Relaxed structures from a DFT study of interstitial Mo in Ta2O5 (C2/c)

They can include metastable forms and reference structures, such as a clean host or a free molecule. Learned potentials proposed many of the starting structures, and made any amorphous part.

A periodic cell (MoO120Ta48, charge +2, atomic moments summing to 1.8 μB), relaxed in r2SCAN:
169
Lattice="-12.8228 0 -0.0563 -3.7247 7.3006 -10.7666 -3.7247 -7.3006 -10.7666" pbc="T T T"
O -17.814 -0.409 -20.884
O -7.779 0.509 -20.183
O -10.575 -0.359 -19.531
O -13.081 0.265 -19.015
O -15.987 -0.265 -18.749
O -12.078 -2.088 -18.169
O -18.494 0.349 -18.198
Ta -10.236 -1.221 -17.571
Ta -16.613 1.245 -17.623
O -8.463 -0.497 -17.495
O -14.853 1.95 -17.538
Ta -6.7 -1.225 -17.39
Ta -13.072 1.23 -17.447
O -17.673 -2.085 -16.881
O -11.25 0.34 -16.856
O -17.659 2.779 -16.899
O -7.381 -2.721 -16.309
O -13.765 -0.265 -16.336
O -7.342 2.152 -16.319
O -16.639 0.279 -16.054
O -10.24 -2.167 -15.998
O -10.229 2.701 -16.026
O -12.759 -2.778 -15.485
O -6.34 -0.348 -15.468
O -12.736 2.081 -15.498
Ta -17.313 -1.213 -14.953
Ta -10.939 -3.666 -14.889
Ta -10.903 1.195 -14.909
O -15.532 2.91 -14.85
Ta -17.298 3.618 -14.927
O -9.163 -4.392 -14.811
O -15.547 -1.936 -14.844
Ta -13.776 -1.216 -14.761
O -9.127 0.488 -14.819
Ta -13.754 3.624 -14.774
Ta -7.408 -3.677 -14.732
Ta -7.358 1.198 -14.727
O -5.536 -2.777 -14.164
O -11.925 -0.346 -14.165
O -5.51 2.085 -14.152
O -11.919 4.516 -14.181
O -14.478 -4.625 -13.695
O -14.434 5.126 -13.663
O -8.041 -2.163 -13.623
O -14.435 0.285 -13.648
O -8.015 2.709 -13.624
O -17.329 -5.152 -13.353
O -17.33 -0.269 -13.372
O -17.32 4.59 -13.366
O -10.923 -2.707 -13.317
O -10.902 2.163 -13.341
O -7.025 -4.516 -12.784
O -13.421 -2.067 -12.82
O -7.016 0.348 -12.785
O -13.411 2.787 -12.814
O -7.004 5.218 -12.781
Ta -5.234 -3.595 -12.307
Ta -11.565 -6.109 -12.239
O -16.227 -2.938 -12.214
Ta -11.588 -1.182 -12.224
Ta -5.164 1.244 -12.203
O -16.213 1.944 -12.164
Ta -11.562 3.68 -12.245
Ta -5.16 6.1 -12.198
O -9.801 -5.372 -12.12
Ta -14.316 -3.675 -12.13
Ta -8.037 -1.191 -12.056
O -9.814 -0.489 -12.123
Ta -14.428 1.259 -12.084
O -9.792 4.383 -12.142
Ta -14.433 6.076 -12.094
Ta -8.033 -6.081 -12.025
Ta -8.017 3.669 -12.048
O -12.57 -4.517 -11.505
O -6.196 -2.076 -11.472
O -12.598 0.365 -11.487
O -6.183 2.783 -11.462
O -12.587 5.209 -11.493
O -15.048 -5.266 -10.993
O -15.097 -0.262 -10.961
O -15.103 4.581 -10.966
O -8.697 -2.698 -10.932
O -8.695 2.17 -10.931
O -8.681 7.023 -10.916
O -11.592 -7.046 -10.653
O -11.568 2.725 -10.656
O -5.136 -4.543 -10.582
O -11.661 -2.157 -10.644
O -5.167 0.282 -10.626
O -5.173 5.144 -10.624
Mo -16.128 -3.669 -10.214
O -7.652 -5.207 -10.098
O -14.174 -2.808 -10.066
O -7.694 -0.337 -10.093
O -14.089 2.093 -10.122
O -7.677 4.518 -10.095
Ta -12.227 1.247 -9.556
Ta -5.871 -6.142 -9.495
Ta -12.222 -3.67 -9.518
Ta -5.915 -1.166 -9.505
Ta -5.836 3.635 -9.511
Ta -12.232 6.034 -9.538
O -10.464 -4.375 -9.435
Ta -8.682 -3.652 -9.357
O -4.09 -1.909 -9.396
O -10.474 0.499 -9.447
O -4.062 2.931 -9.416
Ta -15.11 3.635 -9.387
O -10.463 5.33 -9.443
Ta -15.061 -6.239 -9.32
Ta -15.06 -1.069 -9.319
Ta -8.711 1.237 -9.344
Ta -8.698 6.043 -9.347
O -13.286 -5.216 -8.81
O -6.85 -2.77 -8.779
O -13.266 -0.321 -8.791
O -6.862 2.095 -8.77
O -13.264 4.513 -8.799
O -2.987 -4.537 -8.277
O -9.359 -2.159 -8.252
O -3.006 0.34 -8.205
O -9.379 2.723 -8.243
O -2.949 5.15 -8.217
O -5.835 -5.135 -7.951
O -12.259 -2.698 -7.96
O -12.251 2.173 -7.965
O -5.847 -0.246 -7.928
O -5.844 4.593 -7.935
O -8.337 -4.52 -7.415
O -14.773 -2.066 -7.421
O -8.353 0.357 -7.408
O -14.77 2.791 -7.424
Ta -6.509 -3.638 -6.826
Ta -12.917 -1.192 -6.824
O -11.142 -0.492 -6.76
Ta -6.531 1.262 -6.81
Ta -12.929 3.667 -6.845
O -11.156 4.385 -6.751
O -4.719 -2.929 -6.743
Ta -9.367 -1.194 -6.676
O -4.749 1.968 -6.708
Ta -9.387 3.676 -6.658
Ta -2.95 -3.604 -6.58
Ta -2.98 1.283 -6.591
O -7.519 -2.087 -6.098
O -13.947 0.35 -6.113
O -7.543 2.793 -6.08
O -10.03 -2.712 -5.574
O -10.04 2.15 -5.571
O -3.63 -0.26 -5.523
O -12.92 -2.168 -5.27
O -6.519 0.277 -5.254
O -12.935 2.701 -5.274
O -2.615 -2.783 -4.709
O -9.019 -0.361 -4.732
O -2.626 2.093 -4.683
Ta -7.174 -1.244 -4.162
Ta -13.581 1.187 -4.167
O -5.399 -1.945 -4.061
O -11.824 0.459 -4.091
Ta -10.047 1.177 -4.005
Ta -3.632 -1.219 -3.948
O -1.789 -0.35 -3.377
O -8.215 2.079 -3.4
O -4.303 0.271 -2.84
O -7.174 -0.285 -2.577
O -9.696 0.333 -2.044
O -12.481 -0.508 -1.4
O -2.44 0.368 -0.688

A periodic cell (MoO120Ta48), relaxed in r2SCAN:
169
Lattice="-12.8228 0 -0.0563 -3.7247 7.3006 -10.7666 -3.7247 -7.3006 -10.7666" pbc="T T T"
O -17.807 -0.358 -20.912
O -7.781 0.475 -20.179
O -10.59 -0.352 -19.533
O -13.094 0.275 -19.01
O -15.994 -0.258 -18.747
O -12.087 -2.079 -18.172
O -18.502 0.359 -18.211
Ta -10.243 -1.199 -17.584
Ta -16.663 1.243 -17.628
O -8.466 -0.492 -17.501
O -14.882 1.946 -17.543
Ta -6.687 -1.193 -17.414
Ta -13.102 1.246 -17.444
O -17.669 -2.077 -16.886
O -11.256 0.353 -16.86
O -17.673 2.792 -16.89
O -7.346 -2.701 -16.293
O -13.765 -0.261 -16.337
O -7.359 2.182 -16.301
O -16.658 0.283 -16.059
O -10.241 -2.159 -16.016
O -10.241 2.719 -16.02
O -12.754 -2.773 -15.49
O -6.342 -0.334 -15.469
O -12.749 2.089 -15.496
Ta -10.908 -3.668 -14.902
O -15.543 -1.922 -14.857
Ta -17.319 -1.222 -14.941
Ta -10.911 1.204 -14.913
Ta -17.305 3.635 -14.938
O -9.13 -4.372 -14.817
Ta -13.768 -1.215 -14.763
O -9.132 0.501 -14.827
O -15.541 2.92 -14.844
Ta -7.35 -3.675 -14.729
Ta -7.359 1.209 -14.731
Ta -13.765 3.634 -14.748
O -11.92 -0.338 -14.176
O -11.924 4.515 -14.176
O -5.513 -2.767 -14.144
O -5.518 2.099 -14.15
O -14.436 -4.589 -13.744
O -8.035 -2.16 -13.631
O -14.437 0.28 -13.65
O -8.026 2.712 -13.613
O -14.43 5.132 -13.637
O -17.331 -0.256 -13.373
O -17.325 4.601 -13.369
O -17.308 -5.127 -13.339
O -10.906 -2.699 -13.336
O -10.91 2.163 -13.341
O -6.997 -4.507 -12.766
O -13.391 -2.053 -12.832
O -7.018 0.354 -12.789
O -13.425 2.768 -12.803
O -7.013 5.227 -12.772
Ta -11.55 -6.095 -12.249
Ta -5.139 -3.584 -12.214
O -16.152 -2.855 -12.242
Ta -11.574 -1.187 -12.223
Ta -5.176 1.251 -12.202
O -16.218 1.936 -12.151
Ta -11.592 3.658 -12.219
Ta -5.166 6.105 -12.194
O -9.785 -5.359 -12.136
Ta -14.3 -3.661 -12.149
Ta -8.031 -1.198 -12.069
O -9.805 -0.48 -12.143
Ta -14.449 1.212 -12.057
O -9.814 4.376 -12.133
Ta -14.434 6.113 -12.068
Ta -8.006 -6.044 -12.029
Ta -8.037 3.68 -12.043
O -12.542 -4.523 -11.529
O -6.2 -2.069 -11.476
O -12.595 0.348 -11.485
O -6.195 2.796 -11.464
O -12.598 5.21 -11.494
O -15.076 -5.263 -11.133
O -15.096 -0.315 -10.972
O -15.109 4.597 -10.957
O -8.699 -2.699 -10.936
O -8.709 2.18 -10.926
O -8.681 7.042 -10.919
O -11.576 -7.033 -10.666
O -11.599 -2.167 -10.652
O -5.209 0.306 -10.624
O -11.596 2.701 -10.648
O -5.178 5.145 -10.623
O -5.142 -4.561 -10.529
Mo -16.073 -3.623 -10.2
O -7.655 -5.207 -10.088
O -14.054 -2.894 -10.099
O -7.74 -0.327 -10.107
O -14.109 2.077 -10.116
O -7.69 4.527 -10.094
Ta -5.846 -6.132 -9.486
Ta -12.201 -3.678 -9.518
Ta -5.961 -1.158 -9.508
Ta -12.276 1.193 -9.531
Ta -5.85 3.637 -9.51
O -10.488 5.365 -9.454
Ta -12.274 6.071 -9.547
Ta -15.116 -6.089 -9.384
O -10.441 -4.411 -9.448
Ta -8.684 -3.66 -9.364
O -4.206 -1.908 -9.426
Ta -15.123 -1.263 -9.373
O -10.492 0.5 -9.444
O -4.075 2.933 -9.42
Ta -15.119 3.635 -9.389
Ta -8.718 6.064 -9.357
Ta -8.734 1.238 -9.343
O -13.283 -5.207 -8.825
O -6.874 -2.775 -8.773
O -13.266 -0.361 -8.8
O -6.873 2.1 -8.772
O -13.277 4.519 -8.803
O -2.984 -4.56 -8.203
O -9.374 -2.166 -8.247
O -3.009 0.253 -8.202
O -9.389 2.734 -8.245
O -2.96 5.138 -8.214
O -12.231 -2.707 -7.96
O -12.265 2.164 -7.963
O -5.834 -5.147 -7.921
O -5.874 -0.242 -7.922
O -5.852 4.602 -7.94
O -8.348 -4.515 -7.409
O -14.75 -2.071 -7.412
O -8.37 0.359 -7.41
O -14.772 2.781 -7.44
Ta -12.919 -1.182 -6.853
Ta -12.937 3.671 -6.856
Ta -6.517 -3.636 -6.831
O -11.142 -0.483 -6.76
Ta -6.519 1.264 -6.81
O -11.161 4.384 -6.757
O -4.743 -2.897 -6.74
Ta -9.371 -1.196 -6.676
Ta -2.963 1.229 -6.659
O -4.742 1.951 -6.722
Ta -9.386 3.687 -6.659
Ta -2.973 -3.567 -6.579
O -7.527 -2.084 -6.101
O -13.939 0.352 -6.111
O -7.537 2.802 -6.089
O -10.037 -2.705 -5.556
O -10.032 2.148 -5.589
O -3.628 -0.264 -5.518
O -12.924 -2.161 -5.286
O -6.521 0.276 -5.254
O -12.936 2.713 -5.279
O -2.616 -2.769 -4.689
O -9.018 -0.36 -4.734
O -2.612 2.086 -4.685
Ta -7.182 -1.248 -4.159
Ta -13.594 1.214 -4.156
O -5.402 -1.942 -4.056
O -11.827 0.483 -4.093
Ta -10.047 1.191 -4.01
Ta -3.637 -1.208 -3.941
O -1.787 -0.335 -3.368
O -8.186 2.078 -3.422
O -4.297 0.285 -2.836
O -7.164 -0.288 -2.582
O -9.686 0.344 -2.062
O -12.49 -0.498 -1.403
O -2.437 0.37 -0.681

A periodic cell (MoO120Ta48, charge +6), relaxed in r2SCAN:
169
Lattice="-12.8228 0 -0.0563 -3.7247 7.3006 -10.7666 -3.7247 -7.3006 -10.7666" pbc="T T T"
O -7.769 0.542 -20.208
Ta -18.742 0.897 -20.04
O -10.559 -0.404 -19.517
O -13.056 0.26 -19.06
O -16.045 -0.234 -18.804
O -12.085 -2.097 -18.18
O -18.551 0.386 -18.196
Ta -16.575 1.309 -17.675
O -14.829 1.972 -17.591
Ta -10.226 -1.27 -17.545
O -8.471 -0.512 -17.505
Ta -13.036 1.218 -17.491
Ta -6.727 -1.281 -17.375
O -17.677 -2.074 -16.903
O -11.25 0.317 -16.876
O -17.658 2.804 -16.917
O -13.789 -0.262 -16.399
O -7.327 2.156 -16.352
O -7.416 -2.77 -16.342
O -16.602 0.332 -16.092
O -10.211 2.686 -16.055
O -10.225 -2.183 -15.959
O -12.767 -2.773 -15.497
O -6.335 -0.355 -15.5
O -12.712 2.057 -15.533
Ta -17.271 -1.126 -15.036
Ta -11.002 -3.661 -14.885
Ta -10.88 1.191 -14.933
O -15.489 2.872 -14.861
Ta -17.227 3.588 -14.893
O -9.22 -4.444 -14.822
Ta -7.501 -3.743 -14.769
O -15.545 -1.933 -14.85
Ta -13.788 -1.173 -14.813
O -9.108 0.477 -14.833
Ta -7.349 1.206 -14.753
Ta -13.706 3.606 -14.823
O -5.485 -2.769 -14.211
O -11.917 -0.365 -14.169
O -5.487 2.078 -14.168
O -11.903 4.513 -14.211
O -14.502 -4.621 -13.705
O -8.019 -2.195 -13.665
O -14.416 0.302 -13.681
O -7.986 2.711 -13.65
O -14.441 5.119 -13.749
O -17.322 -0.28 -13.401
O -10.889 2.156 -13.362
O -17.289 4.588 -13.355
O -17.308 -5.16 -13.344
O -10.962 -2.728 -13.298
O -13.463 -2.072 -12.863
O -7.005 -4.504 -12.788
O -7.004 0.33 -12.804
O -13.389 2.801 -12.842
O -6.991 5.238 -12.776
Ta -5.288 -3.561 -12.513
Ta -11.584 -6.156 -12.274
Ta -11.571 -1.147 -12.253
Ta -11.529 3.696 -12.295
Ta -14.294 -3.635 -12.225
Ta -5.144 1.231 -12.216
O -16.205 1.946 -12.197
O -9.764 4.386 -12.165
Ta -14.435 6.018 -12.165
Ta -5.138 6.101 -12.196
O -9.828 -5.37 -12.098
Ta -8.013 -1.211 -12.106
O -9.801 -0.516 -12.12
Ta -14.41 1.29 -12.118
Ta -7.989 3.658 -12.068
Ta -8.076 -6.085 -11.96
O -16.239 -3.071 -11.979
O -12.703 -4.542 -11.498
O -6.172 -2.102 -11.504
O -12.583 0.379 -11.511
O -6.163 2.763 -11.469
O -12.579 5.215 -11.517
O -8.67 -2.712 -10.962
O -15.082 -0.24 -10.993
O -8.681 2.16 -10.956
O -15.096 4.558 -11.009
O -8.659 7.009 -10.912
O -15.221 -5.076 -10.818
O -11.619 -7.05 -10.667
O -11.789 -2.175 -10.686
O -11.534 2.762 -10.672
O -5.1 0.232 -10.646
O -5.174 5.157 -10.614
O -5.051 -4.416 -10.516
O -14.109 6.873 -10.184
O -7.599 -5.202 -10.107
O -14.426 -2.821 -10.097
O -7.673 -0.351 -10.11
O -14.076 2.096 -10.141
O -7.671 4.503 -10.102
Mo -3.482 -3.745 -9.929
Ta -12.222 -3.681 -9.558
Ta -12.184 1.31 -9.601
Ta -12.211 6.004 -9.561
Ta -5.919 -6.239 -9.483
O -10.481 -4.357 -9.467
Ta -5.974 -1.119 -9.539
O -10.464 0.488 -9.474
Ta -5.82 3.628 -9.517
Ta -8.677 -3.625 -9.367
O -4.017 -2.029 -9.45
O -4.052 2.924 -9.423
Ta -15.106 3.635 -9.41
O -10.462 5.294 -9.447
Ta -14.967 -0.954 -9.325
Ta -8.722 1.268 -9.35
Ta -8.705 5.985 -9.336
O -13.369 -5.208 -8.826
O -6.827 -2.774 -8.809
O -13.236 -0.316 -8.816
O -6.857 2.08 -8.785
O -13.264 4.516 -8.818
O -3.097 -4.465 -8.336
O -9.354 -2.148 -8.302
O -9.393 2.727 -8.261
O -2.929 5.18 -8.253
O -3.064 0.323 -8.226
O -5.826 -5.144 -7.994
O -12.307 -2.704 -8.009
O -12.249 2.17 -7.974
O -5.828 -0.263 -7.948
O -5.849 4.563 -7.922
O -8.319 -4.519 -7.451
O -14.781 -2.061 -7.437
O -8.34 0.347 -7.432
O -14.777 2.778 -7.441
Ta -6.49 -3.652 -6.855
Ta -12.938 3.653 -6.857
O -4.691 -2.938 -6.768
Ta -12.906 -1.212 -6.812
O -11.133 -0.517 -6.769
Ta -6.541 1.269 -6.825
O -11.17 4.386 -6.763
Ta -9.355 -1.206 -6.703
O -4.749 1.96 -6.705
Ta -9.411 3.665 -6.659
Ta -2.988 1.281 -6.596
Ta -2.918 -3.491 -6.401
O -7.499 -2.095 -6.12
O -13.937 0.336 -6.118
O -7.558 2.783 -6.087
O -10.002 -2.743 -5.629
O -10.054 2.145 -5.574
O -3.614 -0.269 -5.522
O -12.914 -2.193 -5.268
O -6.518 0.271 -5.27
O -12.955 2.704 -5.272
O -9.019 -0.377 -4.763
O -2.616 -2.759 -4.666
O -2.642 2.084 -4.687
Ta -7.137 -1.257 -4.204
Ta -13.569 1.179 -4.186
O -5.378 -1.945 -4.054
O -11.825 0.45 -4.101
Ta -10.034 1.123 -4.039
Ta -3.647 -1.13 -3.889
O -1.786 -0.338 -3.363
O -8.26 2.072 -3.395
O -4.323 0.334 -2.835
O -7.178 -0.291 -2.596
O -9.716 0.324 -2.068
O -12.462 -0.504 -1.405
O -2.407 0.411 -0.677

A periodic cell (MoO120Ta48, charge +1, atomic moments summing to 0.9 μB), relaxed in r2SCAN:
169
Lattice="-12.8228 0 -0.0563 -3.7247 7.3006 -10.7666 -3.7247 -7.3006 -10.7666" pbc="T T T"
O -17.808 -0.364 -20.884
O -7.819 0.463 -20.197
O -10.615 -0.343 -19.55
Mo -14.977 1.302 -19.48
O -13.132 0.309 -19.092
O -16.011 -0.365 -18.709
O -12.104 -2.07 -18.191
O -18.535 0.333 -18.185
Ta -10.251 -1.199 -17.609
Ta -16.795 1.218 -17.568
O -8.472 -0.51 -17.514
Ta -6.708 -1.243 -17.399
Ta -13.081 1.291 -17.408
O -14.917 1.964 -17.439
O -17.67 -2.109 -16.884
O -11.252 0.356 -16.875
O -17.681 2.812 -16.871
O -13.762 -0.27 -16.357
O -7.369 -2.729 -16.296
O -7.346 2.163 -16.316
O -10.244 -2.162 -16.036
O -16.636 0.236 -16.013
O -10.222 2.702 -16.012
O -12.751 -2.782 -15.501
O -6.339 -0.362 -15.469
O -12.736 2.094 -15.489
Ta -10.906 -3.658 -14.923
Ta -17.31 -1.258 -14.929
Ta -10.894 1.178 -14.919
Ta -17.318 3.654 -14.928
O -9.137 -4.38 -14.813
O -15.532 -1.962 -14.842
Ta -13.766 -1.229 -14.779
O -9.12 0.482 -14.835
Ta -7.343 1.193 -14.751
O -15.546 2.934 -14.845
Ta -13.771 3.636 -14.757
Ta -7.358 -3.684 -14.713
O -11.92 -0.35 -14.192
O -5.506 2.09 -14.159
O -11.925 4.521 -14.173
O -5.515 -2.799 -14.142
O -14.426 0.269 -13.656
O -14.43 -4.606 -13.636
O -8.012 -2.158 -13.625
O -8.023 2.697 -13.635
O -14.44 5.137 -13.641
O -17.328 -5.147 -13.36
O -10.906 -2.7 -13.353
O -17.319 -0.279 -13.365
O -17.323 4.599 -13.351
O -10.899 2.147 -13.343
O -7.013 -4.52 -12.773
O -13.414 -2.088 -12.817
O -6.993 0.364 -12.796
O -13.415 2.779 -12.814
O -7.013 5.209 -12.779
Ta -11.586 -6.047 -12.274
Ta -5.162 -3.629 -12.195
O -16.208 -2.929 -12.163
Ta -11.569 -1.197 -12.23
O -9.789 -0.48 -12.16
Ta -5.148 1.247 -12.222
O -16.198 1.949 -12.177
Ta -11.566 3.64 -12.249
Ta -5.184 6.101 -12.189
O -9.816 -5.365 -12.132
Ta -14.429 -3.622 -12.075
Ta -8.01 -1.166 -12.071
Ta -14.426 1.225 -12.082
Ta -8.024 3.649 -12.064
O -9.8 4.364 -12.145
Ta -14.461 6.1 -12.075
Ta -8.028 -6.068 -12.046
O -12.59 -4.521 -11.494
O -6.166 -2.073 -11.467
O -12.589 0.351 -11.496
O -6.183 2.779 -11.473
O -12.587 5.219 -11.491
O -15.118 -5.147 -10.971
O -8.659 -2.677 -10.96
O -15.099 -0.272 -10.965
O -8.692 2.157 -10.936
O -15.098 4.59 -10.947
O -8.7 7.022 -10.941
O -11.532 -2.146 -10.665
O -11.586 2.707 -10.66
O -11.556 -6.958 -10.574
O -5.17 -4.6 -10.624
O -5.147 0.295 -10.637
O -5.18 5.133 -10.623
O -7.672 -5.207 -10.101
O -14.09 -2.784 -10.125
O -7.665 -0.336 -10.106
O -14.094 2.075 -10.126
O -7.686 4.505 -10.109
Ta -12.299 5.942 -9.585
Ta -5.857 -6.095 -9.511
O -10.351 -4.325 -9.503
Ta -12.251 -3.628 -9.545
Ta -5.805 -1.193 -9.533
O -10.471 0.492 -9.456
Ta -12.247 1.192 -9.544
Ta -5.848 3.618 -9.52
O -10.489 5.359 -9.472
Ta -15.152 -6.119 -9.416
Ta -8.574 -3.582 -9.376
O -4.048 -1.936 -9.428
Ta -15.096 -1.229 -9.391
Ta -8.694 1.195 -9.363
O -4.079 2.897 -9.43
Ta -15.136 3.594 -9.389
Ta -8.688 6.034 -9.384
O -13.283 -5.296 -8.845
O -6.802 -2.762 -8.773
O -13.256 -0.356 -8.807
O -6.86 2.084 -8.776
O -13.274 4.467 -8.806
O -2.922 -4.606 -8.224
O -9.339 -2.136 -8.249
O -2.948 0.268 -8.216
O -9.365 2.702 -8.247
O -2.953 5.111 -8.217
O -12.258 2.148 -7.968
O -5.863 4.595 -7.957
O -5.84 -5.132 -7.939
O -12.25 -2.726 -7.94
O -5.832 -0.256 -7.948
O -8.332 -4.494 -7.4
O -14.758 -2.084 -7.441
O -8.347 0.352 -7.408
O -14.767 2.768 -7.439
Ta -12.918 -1.197 -6.852
Ta -6.498 -3.63 -6.805
O -11.142 -0.493 -6.767
Ta -6.51 1.235 -6.823
Ta -12.928 3.639 -6.833
O -11.155 4.357 -6.767
Ta -2.962 -3.618 -6.655
O -4.726 -2.91 -6.738
Ta -9.364 -1.189 -6.669
O -4.733 1.94 -6.733
Ta -9.375 3.665 -6.676
Ta -2.96 1.225 -6.64
O -7.519 -2.084 -6.082
O -13.94 0.342 -6.115
O -7.531 2.782 -6.095
O -10.032 -2.701 -5.56
O -10.041 2.159 -5.556
O -3.633 -0.277 -5.53
O -12.925 -2.148 -5.273
O -12.92 2.688 -5.267
O -6.518 0.274 -5.248
O -2.618 -2.778 -4.702
O -9.023 -0.345 -4.718
O -2.613 2.077 -4.692
Ta -13.604 1.184 -4.159
Ta -7.184 -1.235 -4.14
O -11.823 0.478 -4.073
O -5.412 -1.944 -4.048
Ta -3.635 -1.24 -3.96
Ta -10.058 1.195 -3.991
O -1.798 -0.356 -3.373
O -8.196 2.082 -3.394
O -4.303 0.273 -2.85
O -7.193 -0.288 -2.546
O -9.695 0.338 -2.026
O -12.501 -0.491 -1.388
O -2.474 0.348 -0.695

A periodic cell (MoO120Ta48, charge +3, atomic moments summing to 2.7 μB), relaxed in r2SCAN:
169
Lattice="-12.8228 0 -0.0563 -3.7247 7.3006 -10.7666 -3.7247 -7.3006 -10.7666" pbc="T T T"
O -17.811 -0.406 -20.902
O -7.778 0.5 -20.183
Ta -18.778 1.016 -20.077
O -10.57 -0.365 -19.531
O -13.075 0.265 -19.028
O -15.987 -0.265 -18.758
O -12.075 -2.089 -18.169
O -18.49 0.346 -18.195
Ta -10.228 -1.226 -17.568
Ta -16.602 1.25 -17.625
O -8.459 -0.498 -17.491
Ta -13.063 1.232 -17.461
O -14.845 1.953 -17.547
Ta -6.699 -1.232 -17.384
O -17.671 -2.086 -16.875
O -11.25 0.334 -16.862
O -17.647 2.779 -16.891
O -13.775 -0.267 -16.359
O -7.382 -2.728 -16.308
O -7.338 2.157 -16.305
O -16.625 0.279 -16.054
O -10.236 -2.169 -15.992
O -10.226 2.694 -16.037
O -12.761 -2.775 -15.484
O -6.334 -0.351 -15.466
O -12.731 2.071 -15.508
Ta -17.305 -1.2 -14.955
Ta -10.942 -3.663 -14.89
Ta -10.897 1.191 -14.916
O -15.52 2.901 -14.853
Ta -17.283 3.609 -14.918
O -9.164 -4.394 -14.804
O -15.546 -1.94 -14.824
Ta -13.777 -1.201 -14.784
O -9.123 0.481 -14.817
Ta -13.743 3.616 -14.788
Ta -7.416 -3.677 -14.732
Ta -7.355 1.196 -14.722
O -11.926 -0.353 -14.164
O -11.911 4.512 -14.192
O -5.517 -2.779 -14.146
O -5.502 2.081 -14.148
O -14.465 -4.61 -13.718
O -14.427 0.282 -13.651
O -14.432 5.124 -13.684
O -8.031 -2.166 -13.622
O -8.009 2.706 -13.621
O -17.314 -5.146 -13.357
O -17.323 -0.275 -13.364
O -17.307 4.589 -13.361
O -10.936 -2.707 -13.314
O -10.898 2.16 -13.349
O -7.014 -4.519 -12.771
O -13.435 -2.084 -12.83
O -7.009 0.346 -12.781
O -13.405 2.788 -12.822
O -6.995 5.22 -12.78
Ta -11.562 -6.133 -12.254
Ta -5.26 -3.612 -12.325
Ta -11.553 3.68 -12.255
Ta -14.28 -3.678 -12.191
Ta -11.574 -1.169 -12.225
Ta -5.158 1.245 -12.199
O -16.207 1.947 -12.168
Ta -5.151 6.096 -12.195
O -9.809 -5.374 -12.123
O -16.21 -3.019 -12.062
Ta -8.024 -1.191 -12.053
O -9.807 -0.491 -12.114
Ta -14.423 1.266 -12.09
O -9.785 4.384 -12.149
Ta -14.431 6.06 -12.112
Ta -8.044 -6.098 -12.015
Ta -8.01 3.67 -12.049
O -12.62 -4.532 -11.513
O -6.182 -2.078 -11.472
O -12.595 0.364 -11.491
O -6.176 2.783 -11.46
O -12.583 5.21 -11.5
O -15.097 -0.253 -10.963
O -15.098 4.58 -10.97
O -15.108 -5.186 -10.919
O -8.688 -2.704 -10.941
O -8.692 2.173 -10.93
O -8.683 7.012 -10.92
O -11.593 -7.049 -10.66
O -11.701 -2.17 -10.661
O -11.56 2.729 -10.661
O -5.14 -4.54 -10.59
O -5.167 0.285 -10.621
O -5.167 5.146 -10.619
O -7.654 -5.217 -10.1
Mo -16.19 -3.667 -10.062
O -14.244 -2.82 -10.067
O -7.694 -0.338 -10.094
O -14.083 2.096 -10.125
O -7.67 4.517 -10.094
Ta -12.217 1.26 -9.56
Ta -5.876 -6.157 -9.501
Ta -12.242 -3.674 -9.516
Ta -5.925 -1.155 -9.499
O -10.472 0.498 -9.45
Ta -5.83 3.633 -9.509
Ta -12.22 6.025 -9.54
O -10.479 -4.365 -9.449
Ta -8.688 -3.659 -9.367
O -4.088 -1.869 -9.361
O -4.056 2.931 -9.414
Ta -15.106 3.636 -9.388
O -10.458 5.321 -9.442
Ta -15.047 -1.026 -9.309
Ta -8.71 1.242 -9.344
Ta -8.693 6.033 -9.343
O -13.286 -5.226 -8.808
O -6.848 -2.77 -8.788
O -13.259 -0.319 -8.794
O -6.861 2.096 -8.767
O -13.261 4.516 -8.801
O -9.362 -2.162 -8.272
O -2.97 -4.579 -8.222
O -3.005 0.367 -8.206
O -9.381 2.725 -8.243
O -2.943 5.155 -8.218
O -5.828 -5.134 -7.967
O -12.272 -2.699 -7.968
O -12.249 2.176 -7.966
O -5.851 -0.243 -7.92
O -5.84 4.59 -7.931
O -8.333 -4.519 -7.428
O -14.772 -2.058 -7.417
O -8.354 0.355 -7.408
O -14.767 2.797 -7.421
Ta -6.502 -3.643 -6.836
Ta -12.916 -1.193 -6.814
O -11.138 -0.5 -6.761
Ta -6.533 1.264 -6.807
Ta -12.926 3.668 -6.841
O -4.712 -2.935 -6.748
Ta -9.363 -1.206 -6.696
O -4.75 1.973 -6.697
Ta -9.386 3.679 -6.658
O -11.155 4.389 -6.747
Ta -2.981 1.297 -6.58
Ta -2.94 -3.591 -6.55
O -7.511 -2.09 -6.106
O -13.94 0.353 -6.109
O -7.544 2.795 -6.075
O -10.019 -2.722 -5.59
O -10.036 2.143 -5.575
O -3.619 -0.259 -5.522
O -12.912 -2.171 -5.265
O -6.52 0.276 -5.251
O -12.93 2.703 -5.272
O -2.602 -2.782 -4.697
O -9.013 -0.378 -4.744
O -2.621 2.098 -4.674
Ta -7.152 -1.262 -4.175
Ta -13.571 1.186 -4.171
O -5.383 -1.952 -4.064
O -11.811 0.464 -4.088
Ta -10.021 1.139 -4.034
Ta -3.619 -1.212 -3.943
O -1.78 -0.345 -3.375
O -8.223 2.074 -3.404
O -4.302 0.275 -2.842
O -7.174 -0.296 -2.584
O -9.702 0.334 -2.055
O -12.472 -0.505 -1.4
O -2.439 0.368 -0.69
